Relaxed structures from a DFT study of a free-standing (-111) film of 6 cation layers cut from monoclinic (P21/c) ZrO2; bare, doped with 2 Y for Zr and 1 O vacancy per 44 Å² cell

They can include metastable forms, forms that only their symmetry keeps from distorting, and reference structures, such as a clean host or a free molecule. Many lattices were held, and may come from another functional. Learned potentials proposed many of the starting structures, and made any amorphous part.

A film (47 O, 2 Y and 22 Zr atoms), relaxed in r2SCAN+rVV10:
71
Lattice="6.7597 0 0 3.2553 6.5656 0 0 0 32" pbc="T T F"
O 8.52 4.397 7.007
O 5.534 3.528 7.444
O 0.261 0.169 7.541
O 3.364 2.352 7.894
Zr 3.53 4.482 7.889
Zr 5.377 1.571 8.158
O 7.256 6.54 8.179
Zr 2.047 0.862 8.437
Zr 7.148 4.473 8.434
O 7.342 2.31 8.952
O 5.142 5.435 9.151
O 2.345 4.575 9.503
O 5.121 1.876 10.128
O 2.333 1.139 10.516
O 6.894 4.266 10.738
Zr 7.103 2.071 11.064
O 0.145 0.016 11.195
Zr 5.371 5.641 11.299
Zr 8.849 5.017 11.494
O 4.057 4.099 11.637
Zr 3.835 2.069 11.763
O 7.338 6.433 12.072
O 1.864 2.975 12.272
O 5.786 2.191 12.637
O 5.15 6.096 13.327
O 9.09 5.277 13.704
O 3.609 1.846 13.907
Zr 7.099 6.196 14.23
O 6.896 4.156 14.35
Zr 2.1 3.263 14.491
Zr 5.591 2.59 14.65
O 7.55 1.697 14.777
Zr 3.846 6.223 14.907
O 4.089 4.009 15.234
O 5.361 0.576 15.435
O 5.803 6.331 15.826
O 1.891 3.68 16.483
O 5.841 2.867 16.866
O 3.611 6 17.069
Zr 3.866 3.792 17.378
O 3.652 1.75 17.536
Zr 5.611 0.846 17.658
Zr 2.338 0.185 17.834
O 7.557 5.849 17.957
Zr 7.339 3.809 18.074
O 0.831 1.598 18.41
O 5.361 4.733 18.611
O 2.55 3.922 18.947
O 5.414 1.228 19.672
O 2.579 0.462 20.071
O 7.116 3.586 20.23
Zr 7.336 1.376 20.59
O 3.674 5.897 20.757
Zr 2.352 4.318 20.927
Zr 5.613 5.008 20.864
O 4.297 3.426 21.067
Zr 4.116 1.404 21.268
O 7.618 5.752 21.508
O 2.086 2.322 21.806
O 6.081 1.554 22.198
O 5.514 5.238 22.941
O 2.53 4.559 23.07
O 3.785 1.092 23.352
Zr 7.51 5.506 23.613
Zr 2.316 2.514 23.954
Y 5.749 1.95 24.35
O 7.272 3.642 24.44
Y 3.947 5.45 24.473
O 1.179 1.049 24.686
O 3.925 3.251 24.993
O 8.734 6.37 24.964

A film (47 O, 2 Y and 22 Zr atoms), relaxed in r2SCAN+rVV10:
71
Lattice="6.7597 0 0 3.2553 6.5656 0 0 0 32" pbc="T T F"
O 8.558 4.406 7
O 5.573 3.536 7.436
O 0.299 0.174 7.534
O 3.403 2.356 7.879
Zr 3.569 4.488 7.881
Zr 5.416 1.578 8.149
O 7.297 6.547 8.179
Zr 2.085 0.869 8.429
Zr 7.187 4.48 8.428
O 7.38 2.317 8.942
O 5.181 5.442 9.143
O 2.386 4.572 9.496
O 5.159 1.891 10.119
O 2.372 1.149 10.507
O 6.932 4.274 10.73
Zr 7.142 2.08 11.055
O 0.182 0.024 11.177
Zr 5.409 5.651 11.29
Zr 8.887 5.028 11.484
O 4.098 4.11 11.637
Zr 3.875 2.078 11.752
O 7.375 6.444 12.06
O 1.902 2.985 12.262
O 5.827 2.191 12.63
O 5.186 6.122 13.316
O 9.126 5.293 13.692
O 3.647 1.858 13.897
Zr 7.137 6.211 14.22
O 6.932 4.168 14.326
Zr 2.137 3.278 14.476
Zr 5.628 2.603 14.64
O 7.591 1.714 14.78
Zr 3.882 6.239 14.897
O 4.126 4.025 15.217
O 5.398 0.59 15.427
O 5.841 6.33 15.817
O 1.926 3.714 16.466
O 5.875 2.89 16.854
O 3.646 6.02 17.06
Zr 3.901 3.813 17.36
O 3.686 1.767 17.498
Zr 5.644 0.867 17.657
Zr 2.372 0.212 17.821
O 7.596 5.871 17.965
Zr 7.376 3.827 18.056
O 0.863 1.621 18.393
O 5.395 4.753 18.6
O 2.591 3.918 18.931
O 5.435 1.286 19.668
O 2.625 0.488 20.044
O 7.146 3.615 20.206
Zr 7.383 1.408 20.58
O 3.692 5.922 20.671
Zr 5.636 5.044 20.811
Zr 2.379 4.335 20.902
O 4.347 3.468 21.097
Zr 4.156 1.437 21.279
O 7.608 5.757 21.511
O 2.15 2.354 21.742
O 6.151 1.568 22.202
O 5.44 5.414 22.923
O 2.588 4.681 23.031
O 3.905 1.115 23.391
Zr 7.501 5.547 23.61
Y 2.353 2.55 24.029
Zr 3.932 5.493 24.33
Y 5.814 1.963 24.368
O 7.202 3.707 24.382
O 1.139 0.887 24.752
O 4.152 3.586 25
O 8.819 6.296 24.954

A film (47 O, 2 Y and 22 Zr atoms), relaxed in r2SCAN+rVV10:
71
Lattice="6.7597 0 0 3.2553 6.5656 0 0 0 32" pbc="T T F"
O 8.542 4.455 7.01
O 0.277 0.275 7.545
O 5.548 3.612 7.452
Zr 3.542 4.589 7.902
O 3.382 2.483 8.028
O 3.983 0.076 8.071
Zr 5.389 1.664 8.173
Zr 7.161 4.581 8.43
Zr 2.06 0.953 8.452
O 7.358 2.409 8.98
O 5.161 5.534 9.159
O 9.085 4.797 9.489
O 5.154 1.863 10.155
O 2.349 1.197 10.54
O 6.911 4.35 10.742
Zr 7.114 2.146 11.086
O 0.178 0.106 11.329
Zr 5.388 5.71 11.322
O 4.044 4.158 11.524
Zr 8.864 5.088 11.503
Zr 3.858 2.143 11.777
O 7.358 6.497 12.121
O 1.882 3.052 12.283
O 5.782 2.391 12.639
O 5.197 5.97 13.374
O 9.101 5.285 13.738
O 3.638 1.882 13.906
Zr 7.12 6.22 14.262
Zr 2.122 3.274 14.508
O 7.53 1.694 14.599
O 6.946 4.204 14.603
Zr 5.613 2.602 14.692
Zr 3.865 6.251 14.93
O 4.101 4.021 15.297
O 5.381 0.598 15.483
O 2.541 0.02 15.812
O 1.978 3.314 16.541
O 5.836 2.77 16.919
O 3.649 5.982 17.062
Zr 3.866 3.726 17.438
O 7.521 5.783 17.746
Zr 2.352 0.185 17.842
Zr 5.653 0.752 17.771
O 3.786 1.722 18.031
Zr 7.398 3.751 18.074
O 0.785 1.571 18.506
O 5.387 4.733 18.59
O 2.536 4.095 18.897
O 5.705 0.379 19.931
O 2.412 0.324 20.018
O 7.1 3.512 20.179
Zr 7.42 1.368 20.723
Zr 5.61 4.9 20.729
O 4.265 3.525 20.984
Y 2.291 4.599 21.032
Y 4.065 1.339 21.273
O 2.085 2.37 21.87
O 7.118 5.579 21.954
O 4.184 6.049 21.953
O 6.067 1.817 22.247
O 2.403 4.635 23.269
O 3.855 1.166 23.52
Zr 2.369 2.649 23.893
Zr 7.399 5.629 24.046
Zr 3.975 5.744 24.105
Zr 5.786 2.055 24.21
O 1.017 1.19 24.34
O 7.21 3.564 24.426
O 4.197 3.447 24.627
O 5.706 0.022 24.982
O 5.715 5.686 24.99

A film (47 O, 2 Y and 22 Zr atoms), relaxed in r2SCAN+rVV10:
71
Lattice="6.7597 0 0 3.2553 6.5656 0 0 0 31.9" pbc="T T F"
O 8.588 4.448 6.998
O 5.591 3.612 7.441
O 0.322 0.279 7.531
Zr 3.586 4.593 7.893
O 4.02 0.081 8.034
O 3.428 2.492 8.045
Zr 5.432 1.665 8.163
Zr 2.103 0.955 8.439
Zr 7.205 4.587 8.415
O 7.402 2.411 8.973
O 5.206 5.538 9.147
O 9.121 4.83 9.473
O 5.201 1.837 10.147
O 2.392 1.188 10.531
O 6.956 4.351 10.727
Zr 7.157 2.143 11.079
Zr 5.433 5.705 11.311
O 0.226 0.107 11.356
O 4.081 4.153 11.482
Zr 8.906 5.084 11.495
Zr 3.899 2.142 11.766
O 7.4 6.491 12.127
O 1.925 3.05 12.271
O 5.819 2.424 12.621
O 5.249 5.915 13.373
O 9.143 5.257 13.733
O 3.683 1.878 13.891
Zr 7.163 6.204 14.265
Zr 2.166 3.255 14.52
O 7.564 1.683 14.55
Zr 5.651 2.598 14.675
O 6.995 4.197 14.658
Zr 3.917 6.238 14.908
O 4.143 4.007 15.313
O 5.439 0.589 15.445
O 2.572 0.08 15.797
O 2.038 3.236 16.553
O 5.818 2.71 16.911
O 3.705 5.937 17.045
Zr 3.911 3.719 17.466
O 7.559 5.773 17.601
Zr 5.723 0.718 17.713
Zr 2.387 0.128 17.841
Zr 7.416 3.738 18.066
O 3.844 1.711 18.304
O 0.846 1.558 18.467
O 5.481 4.713 18.53
O 2.505 4.162 18.841
O 5.649 0.354 19.791
O 2.511 0.177 20.044
O 7.186 3.575 20.274
O 4.346 3.446 20.488
Zr 4.083 1.439 20.632
Y 7.394 1.355 20.846
Zr 5.709 4.844 20.933
Y 2.383 4.506 20.984
O 3.993 5.87 21.724
O 2.516 2.242 21.842
O 7.382 5.802 21.948
O 5.426 1.729 22.108
O 5.556 4.312 23.134
O 0.755 1.276 23.335
O 2.543 4.387 23.357
Zr 4.019 5.864 23.75
Zr 2.342 2.412 23.922
Zr 7.39 5.382 23.945
Zr 5.776 2.286 23.979
O 2.584 0.017 24.529
O 5.672 0.079 24.56
O 7.415 3.403 24.782
O 4.049 2.511 24.903

A film (47 O, 2 Y and 22 Zr atoms), relaxed in r2SCAN+rVV10:
71
Lattice="6.7597 0 0 3.2553 6.5656 0 0 0 32" pbc="T T F"
O 8.609 4.456 6.991
O 5.614 3.611 7.433
O 0.343 0.271 7.527
Zr 3.61 4.587 7.883
O 3.449 2.479 8.003
O 4.052 0.074 8.059
Zr 5.455 1.663 8.154
Zr 2.127 0.951 8.433
Zr 7.228 4.578 8.412
O 7.424 2.406 8.959
O 5.228 5.531 9.141
O 2.394 4.784 9.473
O 5.219 1.87 10.135
O 2.416 1.198 10.521
O 6.977 4.348 10.725
Zr 7.181 2.145 11.065
O 0.243 0.104 11.297
Zr 5.454 5.71 11.305
O 4.114 4.158 11.52
Zr 8.93 5.089 11.485
Zr 3.924 2.141 11.759
O 7.425 6.497 12.099
O 1.948 3.051 12.266
O 5.852 2.375 12.623
O 5.26 5.991 13.353
O 9.167 5.293 13.719
O 3.702 1.881 13.889
Zr 7.184 6.225 14.244
Zr 2.19 3.279 14.485
O 0.845 1.701 14.604
O 7.011 4.206 14.557
Zr 5.683 2.607 14.67
Zr 3.927 6.254 14.916
O 4.174 4.022 15.264
O 5.447 0.609 15.467
O 5.858 6.56 15.799
O 2.044 3.37 16.519
O 5.91 2.802 16.914
O 3.704 5.965 17.04
Zr 3.947 3.741 17.404
Zr 5.696 0.759 17.75
O 7.593 5.765 17.705
Zr 2.423 0.181 17.822
O 3.821 1.721 17.885
Zr 7.49 3.753 18.061
O 0.855 1.531 18.441
O 5.448 4.743 18.613
O 2.638 4.111 18.896
O 5.556 0.475 19.931
O 2.669 0.312 20.049
O 7.24 3.566 20.187
Y 0.727 1.327 20.716
Zr 5.731 4.858 20.709
O 4.434 3.292 20.852
Y 2.417 4.486 21.04
Zr 4.154 1.297 21.336
O 2.308 2.33 21.903
O 7.255 5.58 21.941
O 4.294 5.803 21.983
O 6 1.698 22.323
O 2.445 4.544 23.313
O 3.872 1.065 23.489
Zr 2.409 2.564 23.926
Zr 7.449 5.54 24.038
Zr 4.025 5.647 24.12
O 1.053 1.087 24.321
Zr 5.81 1.959 24.266
O 7.238 3.466 24.419
O 4.218 3.319 24.695
O 5.764 5.581 24.997
O 8.984 6.502 25.009

A film (47 O, 2 Y and 22 Zr atoms), relaxed in r2SCAN+rVV10:
71
Lattice="6.7597 0 0 3.2553 6.5656 0 0 0 32.4" pbc="T T F"
O 8.577 4.373 6.98
O 5.559 3.571 7.415
O 0.312 0.235 7.503
O 3.971 0.047 7.923
Zr 3.564 4.562 7.881
Zr 5.409 1.618 8.127
O 3.419 2.474 8.138
Zr 2.087 0.909 8.433
Zr 7.177 4.557 8.386
O 7.371 2.373 8.937
O 5.193 5.502 9.148
O 9.075 4.903 9.43
O 5.204 1.669 10.122
O 2.359 1.137 10.532
O 6.935 4.3 10.685
Zr 7.12 2.091 11.039
Zr 5.398 5.629 11.338
O 0.244 0.055 11.423
O 4.023 4.076 11.39
Zr 8.871 5.075 11.455
Zr 3.917 2.064 11.739
O 7.31 6.415 12.133
O 1.887 3.033 12.254
O 5.813 2.4 12.551
O 5.24 5.566 13.478
O 9.099 5.259 13.639
O 3.609 1.785 13.842
Zr 2.113 3.197 14.319
Zr 7.141 6.15 14.324
O 0.856 1.627 14.67
Y 5.577 2.693 14.746
Zr 3.824 6.186 14.969
O 7.265 4.207 15.118
O 5.372 0.525 15.495
O 3.658 3.954 15.517
O 5.74 6.354 15.864
O 5.715 2.845 17.009
O 3.584 6.008 17.13
O 3.478 1.859 17.542
Zr 3.942 3.866 17.616
Zr 5.564 0.866 17.72
Zr 2.31 0.249 17.889
O 7.505 5.971 17.982
Y 7.279 3.833 18.181
O 0.779 1.567 18.499
O 5.327 4.822 18.761
O 2.557 3.994 19.03
O 5.356 1.331 19.741
O 2.547 0.519 20.136
O 7.097 3.622 20.405
Zr 7.323 1.419 20.642
O 3.597 5.962 20.803
Zr 5.584 5.052 20.948
Zr 2.291 4.409 21.122
O 4.257 3.481 21.208
Zr 4.064 1.421 21.343
O 7.535 5.807 21.683
O 2.082 2.34 21.897
O 6.039 1.616 22.28
O 5.323 5.468 22.929
O 2.514 4.615 23.256
O 3.827 1.177 23.471
Zr 2.358 2.622 23.974
Zr 7.273 5.582 23.992
Zr 5.791 1.914 24.251
O 7.167 3.513 24.254
O 1.039 1.129 24.501
Zr 4.129 5.565 24.537
O 4.142 3.324 24.872
O 8.89 6.521 24.978
O 5.898 5.663 25.42

A film (47 O, 2 Y and 22 Zr atoms), relaxed in r2SCAN+rVV10:
71
Lattice="6.7597 0 0 3.2553 6.5656 0 0 0 32.3" pbc="T T F"
O 8.628 4.291 7.009
O 5.586 3.517 7.405
O 0.351 0.192 7.486
O 3.983 0.017 7.836
Zr 3.603 4.511 7.922
Zr 5.458 1.562 8.111
O 3.467 2.455 8.28
Zr 2.121 0.863 8.407
Zr 7.206 4.517 8.385
O 7.412 2.336 8.934
O 5.243 5.457 9.128
O 9.076 4.988 9.439
O 5.287 1.536 10.096
O 2.33 1.03 10.504
O 6.974 4.229 10.683
Zr 7.166 2.019 11.061
O 4.039 4.049 11.265
Zr 5.456 5.561 11.341
Zr 8.881 4.994 11.47
Zr 3.92 2.046 11.619
O 3.574 6.544 11.766
O 7.37 6.462 12.03
O 1.958 2.969 12.194
O 5.787 2.365 12.471
O 5.561 5.209 13.421
O 3.645 1.786 13.765
O 8.731 5.041 13.752
Zr 7.156 6.345 14.227
Zr 2.24 3.138 14.497
O 7.619 1.771 14.579
Y 5.613 2.703 14.632
Y 3.844 6.145 14.79
O 3.97 3.945 15.325
O 5.363 0.607 15.426
O 5.881 6.298 15.78
O 8.459 3.741 16.392
O 5.786 2.91 16.932
O 3.602 6.023 17.084
O 3.573 1.78 17.446
Zr 3.798 3.834 17.434
Zr 5.581 0.871 17.619
Zr 2.297 0.215 17.804
O 7.515 5.898 17.994
Zr 7.286 3.85 18.083
O 7.55 1.632 18.389
O 5.315 4.766 18.615
O 2.479 3.915 18.97
O 5.355 1.314 19.642
O 2.52 0.506 20.013
O 7.06 3.613 20.246
Zr 7.305 1.412 20.527
O 3.574 5.945 20.647
Zr 5.549 5.033 20.811
Zr 2.264 4.406 21.008
O 4.237 3.47 21.112
Zr 4.045 1.411 21.22
O 7.502 5.787 21.56
O 2.052 2.337 21.777
O 6.02 1.595 22.163
O 5.286 5.489 22.795
O 2.493 4.614 23.143
O 3.801 1.173 23.343
Zr 2.335 2.617 23.853
Zr 7.246 5.579 23.863
Zr 5.763 1.912 24.132
O 7.136 3.509 24.1
O 1.016 1.134 24.405
Zr 4.104 5.567 24.41
O 4.12 3.317 24.75
O 8.861 6.52 24.855
O 5.875 5.65 25.291

A film (47 O, 2 Y and 22 Zr atoms), relaxed in r2SCAN+rVV10:
71
Lattice="6.7597 0 0 3.2553 6.5656 0 0 0 32.6" pbc="T T F"
O 8.634 4.439 7.017
O 5.622 3.626 7.453
O 0.369 0.284 7.551
Zr 3.625 4.611 7.915
O 4.042 0.095 7.999
O 3.475 2.516 8.135
Zr 5.47 1.673 8.166
Zr 7.24 4.603 8.428
Zr 2.147 0.962 8.478
O 7.431 2.425 8.974
O 5.252 5.549 9.188
O 9.145 4.9 9.478
O 5.255 1.769 10.161
O 2.422 1.203 10.571
O 6.991 4.351 10.734
Zr 7.178 2.151 11.08
O 0.29 0.109 11.397
Zr 5.457 5.695 11.369
O 4.098 4.139 11.486
Zr 8.935 5.131 11.497
Zr 3.984 2.119 11.79
O 7.376 6.469 12.154
O 1.953 3.083 12.292
O 5.884 2.415 12.622
O 5.271 5.75 13.499
O 9.162 5.35 13.682
O 3.661 1.819 13.887
Zr 2.16 3.253 14.344
Zr 7.189 6.209 14.346
O 0.934 1.672 14.796
Y 5.633 2.704 14.824
O 7.243 4.246 14.98
Zr 3.886 6.225 15.029
O 3.724 3.983 15.505
O 5.415 0.549 15.596
O 5.802 6.345 15.947
O 5.914 2.865 17.158
O 3.661 6.088 17.233
O 3.635 1.686 17.684
Y 3.903 3.842 17.708
Zr 5.611 0.826 17.795
Zr 2.37 0.186 17.957
O 7.583 5.738 17.965
Zr 7.196 3.799 18.503
O 0.845 1.613 18.651
O 5.418 4.812 18.949
O 2.363 3.927 19.222
O 5.387 1.169 19.864
O 2.553 0.454 20.293
O 7.012 3.526 20.559
Zr 7.338 1.32 20.768
O 3.599 5.878 20.974
Zr 5.554 5.005 21.122
O 4.241 3.398 21.296
Zr 2.275 4.325 21.272
Zr 4.081 1.346 21.463
O 7.521 5.709 21.83
O 2.068 2.281 22.039
O 6.04 1.549 22.41
O 5.31 5.381 23.104
O 2.516 4.539 23.422
O 3.824 1.097 23.592
Zr 2.358 2.541 24.115
Zr 7.266 5.503 24.151
Zr 5.787 1.837 24.384
O 7.164 3.434 24.403
O 1.035 1.047 24.638
Zr 4.119 5.487 24.708
O 4.142 3.232 25.022
O 8.879 6.453 25.132
O 5.896 5.588 25.583
